Relaxed crystal structures

MnGe2Te4 (R-3m), relaxed in r2SCAN+rVV10:
{"group": "R-3m", "cell": {"a": 3.993, "c": 41.372}, "sites": [["Mn", "3a", 0, 0, 0], ["Ge", "6c", 0, 0, 0.2435], ["Te", "6c", 0, 0, 0.1263], ["Te", "6c", 0, 0, 0.3706]]}

MgGe2Te4 (R-3m), no spin, relaxed in r2SCAN+rVV10:
{"group": "R-3m", "cell": {"a": 4.042, "c": 40.727}, "sites": [["Mg", "3a", 0, 0, 0], ["Ge", "6c", 0, 0, 0.2431], ["Te", "6c", 0, 0, 0.1275], ["Te", "6c", 0, 0, 0.3764]]}
